Relaxed structures from a DFT study of Al substituting for Ru at the Σ5 (210)[001] symmetric tilt grain boundary in CsCl-type RuAl

They can include metastable forms and reference structures, such as a clean host or a free molecule. Learned potentials proposed many of the starting structures, and made any amorphous part.

A periodic cell (103 Al and 101 Ru atoms), relaxed in r2SCAN with the first 36 atoms held:
204
Lattice="8.9491 0 0 0 13.3405 0 0 0 23.1187" pbc="T T T"
Al 1.492 8.792 0.239
Al 4.475 8.792 0.239
Al 7.458 8.792 0.239
Ru 0 10.866 0.193
Ru 2.983 10.866 0.193
Ru 5.966 10.866 0.193
Al 1.492 2.019 0.323
Al 4.475 2.019 0.323
Al 7.458 2.019 0.323
Ru 0 4.009 0.529
Ru 2.983 4.009 0.529
Ru 5.966 4.009 0.529
Al 1.492 5.805 1.626
Al 4.475 5.805 1.626
Al 7.458 5.805 1.626
Al 1.492 12.457 1.63
Al 4.475 12.457 1.63
Al 7.458 12.457 1.63
Ru 0 7.885 1.984
Ru 2.983 7.885 1.984
Ru 5.966 7.885 1.984
Al 1.492 3.628 21.249
Al 4.475 3.628 21.249
Al 7.458 3.628 21.249
Ru 0 8.159 21.508
Ru 2.983 8.159 21.508
Ru 5.966 8.159 21.508
Ru 0 1.497 21.608
Ru 2.983 1.497 21.608
Ru 5.966 1.497 21.608
Al 1.492 12.789 22.153
Al 4.475 12.789 22.153
Al 7.458 12.789 22.153
Ru 1.492 6.187 22.344
Ru 4.475 6.187 22.344
Ru 7.458 6.187 22.344
Ru 0 1.166 2.049
Ru 2.983 1.166 2.049
Ru 5.966 1.166 2.049
Al 1.492 3.218 2.712
Al 4.475 3.218 2.712
Al 7.458 3.218 2.711
Al 1.491 9.859 2.737
Al 4.475 9.861 2.735
Al 7.458 9.859 2.737
Ru 0 5.165 3.463
Ru 2.983 5.165 3.463
Ru 5.967 5.165 3.464
Ru 0 11.796 3.462
Ru 2.983 11.795 3.461
Ru 5.967 11.796 3.461
Al 1.493 0.492 4.089
Al 4.475 0.493 4.089
Al 7.457 0.492 4.089
Al 1.492 7.2 4.056
Al 4.475 7.2 4.054
Al 7.457 7.2 4.056
Ru 0 2.487 4.702
Ru 2.983 2.488 4.702
Ru 5.967 2.488 4.702
Ru 0.001 9.168 4.721
Ru 2.985 9.168 4.719
Ru 5.966 9.168 4.72
Al 1.493 4.457 5.446
Al 4.475 4.455 5.447
Al 7.457 4.457 5.446
Al 1.493 11.106 5.519
Al 4.475 11.107 5.517
Al 7.457 11.106 5.519
Ru 0 6.503 6.047
Ru 2.987 6.501 6.047
Ru 5.962 6.501 6.047
Ru 0.001 13.13 6.067
Ru 2.985 13.131 6.069
Ru 5.966 13.131 6.069
Al 1.492 1.815 6.694
Al 4.475 1.816 6.692
Al 7.458 1.815 6.694
Al 1.499 8.491 6.695
Al 4.475 8.49 6.7
Al 7.45 8.491 6.695
Ru 0 3.791 7.431
Ru 2.984 3.792 7.435
Ru 5.965 3.792 7.435
Ru 2.986 10.394 7.547
Ru 5.964 10.394 7.547
Ru 0 10.391 7.551
Al 1.5 5.817 7.956
Al 4.475 5.813 7.971
Al 7.45 5.817 7.956
Al 1.496 12.479 8.024
Al 4.476 12.48 8.027
Al 7.454 12.479 8.024
Ru 0.001 1.158 8.71
Ru 2.988 1.163 8.716
Ru 5.963 1.163 8.716
Ru 0.001 7.786 8.774
Ru 2.989 7.778 8.805
Ru 5.961 7.778 8.805
Al 1.493 3.073 9.453
Al 4.475 3.083 9.458
Al 7.458 3.072 9.453
Al 1.498 9.703 9.681
Al 4.475 9.698 9.694
Al 7.453 9.703 9.68
Ru 0.001 5.172 9.925
Ru 2.975 5.173 9.954
Ru 5.977 5.173 9.954
Ru 0.001 11.838 10.027
Ru 2.986 11.836 10.034
Ru 5.966 11.836 10.034
Al 1.499 0.54 10.579
Al 4.475 0.548 10.59
Al 7.452 0.54 10.579
Ru 1.466 7.143 10.761
Ru 4.475 7.134 10.802
Ru 7.484 7.143 10.76
Ru 0 2.414 11.691
Ru 2.977 2.482 11.746
Ru 5.973 2.482 11.747
Al 1.453 4.542 11.807
Al 4.476 4.543 11.794
Al 7.498 4.542 11.807
Al 1.489 11.337 11.862
Al 4.475 11.333 11.87
Al 7.462 11.337 11.862
Ru 0.001 9.323 12.094
Ru 2.98 9.358 12.104
Ru 5.97 9.358 12.104
Al 1.547 7.535 13.13
Al 7.403 7.535 13.13
Al 1.488 0.887 13.181
Al 4.475 0.905 13.184
Al 7.462 0.887 13.181
Al 4.475 7.554 13.204
Ru 2.98 5.454 13.539
Ru 5.97 5.453 13.54
Ru 0.001 5.559 13.575
Ru 0.001 12.163 13.604
Ru 2.99 12.196 13.59
Ru 5.96 12.196 13.59
Al 1.554 10.186 14.228
Al 7.396 10.187 14.229
Al 1.489 3.48 14.302
Al 4.475 3.47 14.286
Al 7.462 3.48 14.302
Al 4.475 10.125 14.27
Ru 0 1.535 15.017
Ru 2.978 1.537 15.021
Ru 5.971 1.537 15.021
Ru 2.908 8.17 15.026
Ru 6.043 8.171 15.026
Al 0.001 8.194 15.182
Al 1.567 6.047 15.63
Al 7.384 6.047 15.63
Al 4.475 6.13 15.618
Al 1.483 12.827 15.651
Al 7.467 12.827 15.651
Al 4.475 12.852 15.652
Ru 0.001 10.725 16.212
Ru 3.004 4.138 16.294
Ru 5.947 4.138 16.294
Ru 0.001 4.175 16.272
Ru 2.986 10.849 16.259
Ru 5.964 10.849 16.259
Al 4.475 8.886 17.02
Al 1.483 2.218 17.08
Al 4.475 2.198 17.092
Al 7.467 2.218 17.081
Al 1.597 8.93 17.135
Al 7.353 8.93 17.135
Ru 0 6.906 17.492
Ru 0 0.183 17.636
Ru 2.974 0.199 17.638
Ru 5.975 0.199 17.638
Ru 2.985 6.834 17.61
Ru 5.965 6.834 17.611
Al 4.475 4.84 18.273
Al 1.486 4.856 18.251
Al 7.465 4.856 18.251
Al 1.493 11.513 18.257
Al 4.475 11.534 18.254
Al 7.456 11.513 18.257
Ru 0 9.547 19.007
Ru 3.016 9.555 19.05
Ru 0.001 2.949 19.104
Ru 2.979 2.941 19.111
Ru 5.97 2.941 19.111
Ru 5.934 9.555 19.05
Al 1.482 7.512 19.519
Al 4.475 7.496 19.534
Al 7.468 7.512 19.519
Al 1.487 0.86 19.597
Al 4.475 0.86 19.594
Al 7.462 0.861 19.596
Ru 0 12.175 20.287
Ru 2.982 12.177 20.287
Ru 5.968 12.177 20.287
Ru 2.977 5.549 20.366
Ru 5.973 5.549 20.366
Ru 0.001 5.555 20.357
Al 1.486 10.261 21.03
Al 7.464 10.261 21.03
Al 4.475 10.276 21.071

A periodic cell (102 Al and 102 Ru atoms), relaxed in r2SCAN with the first 36 atoms held:
204
Lattice="8.9491 0 0 0 13.3405 0 0 0 23.1187" pbc="T T T"
Al 1.492 8.792 0.239
Al 4.475 8.792 0.239
Al 7.458 8.792 0.239
Ru 0 10.866 0.193
Ru 2.983 10.866 0.193
Ru 5.966 10.866 0.193
Al 1.492 2.019 0.323
Al 4.475 2.019 0.323
Al 7.458 2.019 0.323
Ru 0 4.009 0.529
Ru 2.983 4.009 0.529
Ru 5.966 4.009 0.529
Al 1.492 5.805 1.626
Al 4.475 5.805 1.626
Al 7.458 5.805 1.626
Al 1.492 12.457 1.63
Al 4.475 12.457 1.63
Al 7.458 12.457 1.63
Ru 0 7.885 1.984
Ru 2.983 7.885 1.984
Ru 5.966 7.885 1.984
Al 1.492 3.628 21.249
Al 4.475 3.628 21.249
Al 7.458 3.628 21.249
Ru 0 8.159 21.508
Ru 2.983 8.159 21.508
Ru 5.966 8.159 21.508
Ru 0 1.497 21.608
Ru 2.983 1.497 21.608
Ru 5.966 1.497 21.608
Al 1.492 12.789 22.153
Al 4.475 12.789 22.153
Al 7.458 12.789 22.153
Ru 1.492 6.187 22.344
Ru 4.475 6.187 22.344
Ru 7.458 6.187 22.344
Ru 0 1.168 2.052
Ru 2.983 1.168 2.052
Ru 5.966 1.168 2.052
Al 1.492 3.219 2.714
Al 4.475 3.219 2.714
Al 7.458 3.219 2.714
Al 1.492 9.861 2.738
Al 4.475 9.861 2.738
Al 7.458 9.861 2.738
Ru 0 5.168 3.466
Ru 2.983 5.168 3.466
Ru 5.966 5.168 3.466
Ru 0 11.798 3.463
Ru 2.983 11.798 3.463
Ru 5.966 11.798 3.463
Al 1.492 0.495 4.095
Al 4.475 0.495 4.095
Al 7.458 0.495 4.095
Al 1.492 7.204 4.059
Al 4.475 7.204 4.058
Al 7.458 7.204 4.058
Ru 0 2.492 4.707
Ru 2.983 2.492 4.707
Ru 5.966 2.492 4.707
Ru 0.001 9.172 4.724
Ru 2.983 9.172 4.724
Ru 5.966 9.172 4.724
Al 1.492 4.462 5.451
Al 4.475 4.462 5.451
Al 7.458 4.462 5.451
Al 1.492 11.112 5.522
Al 4.475 11.112 5.522
Al 7.458 11.112 5.522
Ru 0 6.509 6.052
Ru 2.983 6.509 6.052
Ru 5.966 6.509 6.052
Ru 0.001 13.136 6.078
Ru 2.983 13.136 6.078
Ru 5.967 13.136 6.078
Al 1.492 1.821 6.701
Al 4.475 1.821 6.701
Al 7.458 1.821 6.701
Al 1.492 8.497 6.704
Al 4.475 8.497 6.704
Al 7.458 8.497 6.704
Ru 0 3.798 7.439
Ru 2.983 3.798 7.439
Ru 5.966 3.799 7.439
Ru 0 10.401 7.552
Ru 2.983 10.401 7.552
Ru 5.966 10.401 7.552
Al 1.492 5.825 7.966
Al 4.475 5.825 7.966
Al 7.458 5.825 7.966
Al 1.492 12.484 8.038
Al 4.475 12.484 8.038
Al 7.458 12.484 8.038
Ru 0 1.168 8.726
Ru 2.983 1.168 8.726
Ru 5.966 1.168 8.726
Ru 0 7.79 8.808
Ru 2.983 7.79 8.808
Ru 5.966 7.79 8.808
Al 1.492 3.084 9.461
Al 4.475 3.084 9.461
Al 7.458 3.084 9.461
Al 1.492 9.716 9.684
Al 4.475 9.716 9.684
Al 7.458 9.716 9.684
Ru 0.001 5.181 9.946
Ru 2.984 5.181 9.947
Ru 5.967 5.181 9.946
Ru 0 11.843 10.049
Ru 2.983 11.844 10.049
Ru 5.966 11.843 10.049
Al 1.492 0.552 10.595
Al 4.475 0.552 10.595
Al 7.458 0.552 10.595
Ru 1.491 7.151 10.787
Ru 4.474 7.152 10.787
Ru 7.457 7.152 10.787
Ru 0 2.475 11.754
Ru 2.983 2.475 11.754
Ru 5.966 2.475 11.754
Al 1.492 4.549 11.798
Al 4.475 4.549 11.798
Al 7.458 4.549 11.798
Al 1.492 11.325 11.884
Al 4.475 11.325 11.884
Al 7.458 11.325 11.884
Ru 0 9.333 12.085
Ru 2.983 9.333 12.085
Ru 5.966 9.333 12.085
Al 1.491 0.881 13.191
Al 4.474 0.881 13.19
Al 7.457 0.881 13.19
Al 1.492 7.537 13.187
Al 4.475 7.537 13.186
Al 7.458 7.537 13.186
Ru 0 5.457 13.543
Ru 2.983 5.457 13.543
Ru 5.966 5.457 13.543
Ru 0 12.172 13.613
Ru 2.983 12.172 13.613
Ru 5.966 12.172 13.613
Al 1.492 3.479 14.294
Al 4.475 3.479 14.294
Al 7.458 3.478 14.294
Al 1.492 10.122 14.274
Al 4.475 10.122 14.274
Al 7.458 10.122 14.274
Ru 0 1.542 15.024
Ru 2.983 1.542 15.024
Ru 5.966 1.542 15.024
Ru 0 8.175 15.025
Ru 2.983 8.175 15.025
Ru 5.966 8.175 15.025
Al 1.492 6.139 15.617
Al 4.475 6.139 15.617
Al 7.458 6.139 15.617
Al 1.491 12.846 15.656
Al 4.475 12.846 15.656
Al 7.458 12.846 15.656
Ru 0.001 4.17 16.281
Ru 2.984 4.17 16.281
Ru 5.967 4.17 16.281
Ru 0 10.849 16.267
Ru 2.983 10.849 16.267
Ru 5.966 10.849 16.267
Al 1.492 8.88 17.011
Al 4.475 8.88 17.011
Al 7.458 8.88 17.011
Al 1.492 2.23 17.082
Al 4.475 2.23 17.083
Al 7.458 2.23 17.083
Ru 0 0.206 17.639
Ru 2.983 0.206 17.639
Ru 5.966 0.206 17.639
Ru 0.001 6.833 17.612
Ru 2.984 6.833 17.612
Ru 5.967 6.833 17.612
Al 1.492 4.844 18.261
Al 4.475 4.844 18.261
Al 7.458 4.844 18.261
Al 1.492 11.521 18.259
Al 4.475 11.521 18.259
Al 7.458 11.521 18.259
Ru 0.001 9.544 18.999
Ru 2.983 9.544 18.999
Ru 5.967 9.544 18.999
Ru 0.001 2.941 19.113
Ru 2.984 2.941 19.113
Ru 5.967 2.941 19.113
Al 1.492 7.518 19.526
Al 4.475 7.518 19.526
Al 7.458 7.518 19.526
Al 1.492 0.858 19.598
Al 4.475 0.858 19.598
Al 7.458 0.858 19.598
Ru 0.001 12.173 20.285
Ru 2.983 12.173 20.285
Ru 5.966 12.173 20.285
Ru 0 5.553 20.363
Ru 2.983 5.553 20.363
Ru 5.966 5.553 20.363
Al 1.492 10.256 21.022
Al 4.475 10.256 21.022
Al 7.458 10.256 21.022

A slab (102 Al and 102 Ru atoms, net moment 1.7 μB), relaxed in r2SCAN with the first 36 atoms held:
204
Lattice="8.9491 0 0 0 13.3405 0 0 0 34.93" pbc="T T F"
Al 1.495 3.651 14.6
Al 4.478 3.651 14.6
Al 7.461 3.651 14.6
Ru 0.003 8.196 14.879
Ru 2.986 8.196 14.879
Ru 5.969 8.196 14.879
Ru 0.003 1.522 14.97
Ru 2.986 1.522 14.97
Ru 5.969 1.522 14.97
Al 1.495 12.817 15.51
Al 4.478 12.817 15.51
Al 7.461 12.817 15.51
Ru 1.495 6.225 15.707
Ru 4.478 6.225 15.707
Ru 7.461 6.225 15.707
Ru 0.003 10.901 16.637
Ru 2.986 10.901 16.637
Ru 5.969 10.901 16.637
Al 1.495 8.833 16.731
Al 4.478 8.833 16.731
Al 7.461 8.833 16.731
Al 1.495 2.046 16.805
Al 4.478 2.046 16.805
Al 7.461 2.046 16.805
Ru 0.003 4.036 16.999
Ru 2.986 4.036 16.999
Ru 5.969 4.036 16.999
Al 1.495 5.83 18.106
Al 4.478 5.83 18.106
Al 7.461 5.83 18.106
Al 1.495 12.474 18.094
Al 4.478 12.474 18.094
Al 7.461 12.474 18.094
Ru 0.003 7.904 18.471
Ru 2.986 7.904 18.471
Ru 5.969 7.904 18.471
Al 1.494 0.7 6.539
Al 4.478 0.7 6.539
Al 7.46 0.7 6.539
Al 1.494 7.337 6.501
Al 4.478 7.336 6.501
Al 7.46 7.336 6.501
Ru 0.003 5.449 7.019
Ru 2.986 5.449 7.019
Ru 5.969 5.449 7.019
Ru 0.003 12.149 7.021
Ru 2.986 12.149 7.021
Ru 5.969 12.149 7.021
Al 1.495 3.527 7.738
Al 4.478 3.527 7.737
Al 7.461 3.527 7.737
Al 1.495 10.204 7.706
Al 4.478 10.204 7.706
Al 7.461 10.204 7.706
Ru 0.003 1.567 8.327
Ru 2.986 1.567 8.327
Ru 5.969 1.567 8.327
Ru 0.003 8.225 8.272
Ru 2.986 8.225 8.272
Ru 5.969 8.225 8.272
Al 1.495 6.178 9.002
Al 4.478 6.178 9.002
Al 7.461 6.178 9.002
Al 1.494 12.86 9.025
Al 4.478 12.86 9.025
Al 7.46 12.86 9.025
Ru 0.003 4.186 9.704
Ru 2.986 4.186 9.704
Ru 5.969 4.186 9.704
Ru 0.003 10.868 9.674
Ru 2.986 10.868 9.674
Ru 5.969 10.868 9.674
Al 1.495 8.878 10.322
Al 4.478 8.878 10.322
Al 7.461 8.878 10.322
Al 1.494 2.233 10.421
Al 4.478 2.233 10.421
Al 7.461 2.233 10.421
Ru 0.003 0.225 10.999
Ru 2.986 0.225 10.999
Ru 5.969 0.225 10.999
Ru 0.004 6.863 10.974
Ru 2.986 6.863 10.974
Ru 5.97 6.863 10.974
Al 4.478 4.878 11.65
Al 7.461 4.878 11.65
Al 1.495 11.549 11.64
Al 4.478 11.549 11.64
Al 7.461 11.549 11.64
Al 1.495 4.878 11.65
Ru 0.004 9.561 12.336
Ru 2.986 9.561 12.336
Ru 5.969 9.561 12.336
Ru 0.004 2.963 12.469
Ru 2.987 2.963 12.469
Ru 5.97 2.963 12.468
Al 1.495 7.555 12.891
Al 4.478 7.555 12.891
Al 7.461 7.555 12.891
Al 1.495 0.892 12.957
Al 4.478 0.892 12.957
Al 7.461 0.892 12.957
Ru 0.003 12.207 13.644
Ru 2.986 12.207 13.644
Ru 5.969 12.207 13.644
Ru 0.003 5.592 13.73
Ru 2.986 5.592 13.73
Ru 5.969 5.592 13.73
Al 1.495 10.282 14.361
Al 4.478 10.282 14.361
Al 7.461 10.282 14.361
Ru 0.003 1.187 18.533
Ru 2.986 1.187 18.533
Ru 5.969 1.187 18.533
Al 1.495 3.24 19.198
Al 4.477 3.24 19.198
Al 7.461 3.24 19.198
Al 1.495 9.863 19.255
Al 4.478 9.863 19.254
Al 7.46 9.863 19.253
Ru 0.004 5.19 19.944
Ru 2.986 5.19 19.944
Ru 5.97 5.19 19.943
Ru 0.003 11.814 19.919
Ru 2.986 11.814 19.919
Ru 5.969 11.814 19.919
Al 1.495 0.504 20.577
Al 4.478 0.504 20.577
Al 7.461 0.504 20.577
Al 1.495 7.21 20.563
Al 4.478 7.21 20.562
Al 7.461 7.21 20.562
Ru 0.003 2.506 21.189
Ru 2.986 2.506 21.189
Ru 5.969 2.506 21.188
Ru 0.002 9.169 21.229
Ru 2.989 9.169 21.229
Ru 5.97 9.168 21.23
Al 1.495 4.488 21.915
Al 4.479 4.488 21.914
Al 7.46 4.487 21.914
Al 1.495 11.144 21.946
Al 4.479 11.144 21.946
Al 7.46 11.145 21.946
Ru 0.002 6.517 22.576
Ru 2.988 6.517 22.575
Ru 5.97 6.516 22.574
Ru 0.004 13.147 22.566
Ru 2.986 13.148 22.566
Ru 5.969 13.147 22.566
Al 1.495 1.827 23.182
Al 4.48 1.827 23.181
Al 7.459 1.827 23.182
Al 1.495 8.498 23.22
Al 4.483 8.495 23.232
Al 7.457 8.495 23.232
Ru 0.001 3.82 23.885
Ru 2.988 3.82 23.885
Ru 5.969 3.822 23.887
Ru 0.003 10.453 23.942
Ru 2.987 10.452 23.942
Ru 5.97 10.454 23.944
Al 1.495 5.827 24.502
Al 4.482 5.831 24.51
Al 7.457 5.831 24.51
Al 1.495 12.466 24.57
Al 4.479 12.463 24.568
Al 7.461 12.464 24.568
Ru 0.001 1.121 25.17
Ru 2.99 1.121 25.169
Ru 5.97 1.119 25.172
Ru 0.014 7.797 25.363
Ru 2.977 7.797 25.363
Ru 5.97 7.791 25.382
Al 1.495 3.061 25.828
Al 4.488 3.072 25.835
Al 7.452 3.072 25.835
Al 1.496 9.877 25.922
Al 4.478 9.862 25.924
Al 7.463 9.862 25.924
Ru 0.008 5.104 26.472
Ru 2.983 5.103 26.471
Ru 5.97 5.135 26.497
Ru 0.001 11.911 26.662
Ru 2.992 11.911 26.662
Ru 5.971 11.904 26.663
Al 1.496 0.568 27.178
Al 4.482 0.569 27.184
Al 7.459 0.569 27.184
Ru 1.496 7.079 27.326
Ru 4.42 7.084 27.335
Ru 7.518 7.085 27.335
Ru 0.004 2.545 27.848
Ru 2.987 2.545 27.848
Ru 5.971 2.547 27.859
Ru 0.021 9.133 27.889
Ru 2.972 9.133 27.89
Ru 5.971 9.092 27.879
Al 1.496 4.474 28.374
Al 4.473 4.478 28.381
Al 7.468 4.478 28.381
Al 4.485 11.038 28.426
Al 7.456 11.038 28.426
Al 1.496 11.072 28.432

A slab (103 Al and 101 Ru atoms, net moment 1.1 μB), relaxed in r2SCAN with the first 36 atoms held:
204
Lattice="8.9491 0 0 0 13.3405 0 0 0 34.93" pbc="T T F"
Al 1.495 3.651 14.6
Al 4.478 3.651 14.6
Al 7.461 3.651 14.6
Ru 0.003 8.196 14.879
Ru 2.986 8.196 14.879
Ru 5.969 8.196 14.879
Ru 0.003 1.522 14.97
Ru 2.986 1.522 14.97
Ru 5.969 1.522 14.97
Al 1.495 12.817 15.51
Al 4.478 12.817 15.51
Al 7.461 12.817 15.51
Ru 1.495 6.225 15.707
Ru 4.478 6.225 15.707
Ru 7.461 6.225 15.707
Ru 0.003 10.901 16.637
Ru 2.986 10.901 16.637
Ru 5.969 10.901 16.637
Al 1.495 8.833 16.731
Al 4.478 8.833 16.731
Al 7.461 8.833 16.731
Al 1.495 2.046 16.805
Al 4.478 2.046 16.805
Al 7.461 2.046 16.805
Ru 0.003 4.036 16.999
Ru 2.986 4.036 16.999
Ru 5.969 4.036 16.999
Al 1.495 5.83 18.106
Al 4.478 5.83 18.106
Al 7.461 5.83 18.106
Al 1.495 12.474 18.094
Al 4.478 12.474 18.094
Al 7.461 12.474 18.094
Ru 0.003 7.904 18.471
Ru 2.986 7.904 18.471
Ru 5.969 7.904 18.471
Al 1.495 0.7 6.539
Al 4.478 0.7 6.539
Al 7.461 0.7 6.539
Al 1.495 7.336 6.501
Al 4.478 7.336 6.501
Al 7.461 7.336 6.501
Ru 0.003 5.449 7.019
Ru 2.986 5.449 7.019
Ru 5.969 5.449 7.019
Ru 0.003 12.149 7.021
Ru 2.986 12.149 7.021
Ru 5.969 12.149 7.021
Al 1.495 3.527 7.737
Al 4.478 3.527 7.737
Al 7.461 3.527 7.737
Al 1.495 10.204 7.706
Al 4.478 10.204 7.706
Al 7.461 10.204 7.706
Ru 0.003 1.567 8.327
Ru 2.986 1.567 8.327
Ru 5.969 1.567 8.327
Ru 0.003 8.225 8.272
Ru 2.986 8.225 8.272
Ru 5.969 8.225 8.272
Al 1.495 6.178 9.001
Al 4.478 6.178 9.001
Al 7.461 6.178 9.001
Al 1.495 12.86 9.025
Al 4.478 12.86 9.025
Al 7.461 12.86 9.025
Ru 0.003 4.186 9.703
Ru 2.986 4.186 9.703
Ru 5.969 4.186 9.704
Ru 0.003 10.868 9.674
Ru 2.986 10.868 9.674
Ru 5.969 10.868 9.674
Al 1.495 8.878 10.322
Al 4.478 8.878 10.322
Al 7.461 8.878 10.322
Al 1.495 2.233 10.421
Al 4.478 2.233 10.421
Al 7.461 2.233 10.421
Ru 0.004 0.225 11
Ru 2.986 0.225 11
Ru 5.97 0.225 11
Ru 0.004 6.863 10.974
Ru 2.987 6.863 10.974
Ru 5.97 6.863 10.974
Al 1.495 4.878 11.649
Al 4.478 4.878 11.65
Al 7.461 4.878 11.65
Al 1.495 11.549 11.64
Al 4.478 11.549 11.64
Al 7.461 11.549 11.64
Ru 0.004 9.561 12.336
Ru 2.986 9.561 12.336
Ru 5.97 9.561 12.336
Ru 0.004 2.964 12.468
Ru 2.987 2.964 12.468
Ru 5.97 2.963 12.469
Al 1.495 7.555 12.891
Al 4.478 7.555 12.891
Al 7.461 7.555 12.891
Al 1.495 0.893 12.957
Al 4.478 0.893 12.957
Al 7.461 0.893 12.957
Ru 0.003 12.207 13.644
Ru 2.986 12.207 13.644
Ru 5.969 12.207 13.644
Ru 0.004 5.592 13.729
Ru 2.986 5.592 13.729
Ru 5.97 5.592 13.73
Al 1.495 10.282 14.361
Al 4.478 10.282 14.361
Al 7.461 10.282 14.361
Ru 0.004 1.188 18.534
Ru 2.986 1.189 18.534
Ru 5.969 1.188 18.533
Al 1.495 3.238 19.198
Al 4.48 3.239 19.199
Al 7.459 3.239 19.199
Al 1.495 9.868 19.243
Al 4.482 9.863 19.253
Al 7.457 9.863 19.253
Ru 0.003 5.185 19.943
Ru 2.988 5.185 19.943
Ru 0.003 11.815 19.916
Ru 2.987 11.815 19.915
Ru 5.97 11.816 19.917
Ru 5.97 5.191 19.95
Al 1.495 0.508 20.575
Al 4.478 0.508 20.574
Al 7.461 0.508 20.574
Al 1.495 7.206 20.558
Al 4.478 7.206 20.57
Al 7.461 7.206 20.57
Ru 0.002 2.509 21.192
Ru 2.988 2.509 21.192
Ru 5.97 2.509 21.195
Ru 0.008 9.17 21.218
Ru 2.982 9.17 21.217
Ru 5.97 9.165 21.229
Al 1.495 4.484 21.921
Al 4.479 4.489 21.926
Al 7.461 4.489 21.926
Al 4.478 11.146 21.939
Al 7.461 11.146 21.939
Al 1.495 11.152 21.933
Ru 0.013 6.506 22.572
Ru 2.977 6.506 22.572
Ru 5.97 6.521 22.601
Ru 0.002 13.156 22.561
Ru 2.989 13.157 22.562
Ru 5.97 13.154 22.563
Al 1.495 1.83 23.186
Al 4.474 1.836 23.189
Al 7.466 1.835 23.19
Al 1.495 8.501 23.229
Al 4.441 8.502 23.214
Al 7.498 8.503 23.214
Ru 0.016 3.823 23.901
Ru 2.974 3.824 23.9
Ru 5.97 3.825 23.907
Ru 5.97 10.447 23.93
Ru 0.01 10.478 23.927
Ru 2.981 10.478 23.926
Al 4.453 5.81 24.528
Al 7.487 5.81 24.528
Al 1.495 5.843 24.557
Al 1.496 12.469 24.563
Al 4.485 12.472 24.564
Al 7.455 12.473 24.564
Ru 0.01 1.118 25.174
Ru 2.981 1.118 25.174
Ru 5.97 1.139 25.172
Ru 3.031 7.803 25.31
Ru 5.971 7.807 25.301
Ru 8.909 7.803 25.311
Al 4.431 3.082 25.848
Al 7.51 3.08 25.848
Al 1.496 3.082 25.869
Al 1.495 9.815 25.907
Al 4.471 9.866 25.901
Al 7.47 9.866 25.901
Ru 5.97 5.056 26.49
Ru 0.009 5.173 26.583
Ru 2.982 5.174 26.582
Ru 0.015 11.879 26.647
Ru 2.976 11.879 26.648
Ru 5.971 11.882 26.64
Al 1.496 0.535 27.183
Al 4.485 0.524 27.159
Al 7.456 0.525 27.159
Al 1.496 7.144 27.29
Ru 4.612 7.091 27.271
Ru 7.329 7.092 27.271
Ru 5.97 2.501 27.838
Ru 3.012 2.463 27.875
Ru 8.929 2.464 27.876
Ru 3.073 9.075 27.869
Ru 8.867 9.074 27.869
Ru 5.97 9.16 27.901
Al 1.496 4.304 28.389
Al 4.483 4.41 28.391
Al 7.457 4.41 28.392
Al 1.496 10.937 28.406
Al 4.464 11.056 28.424
Al 7.476 11.056 28.423
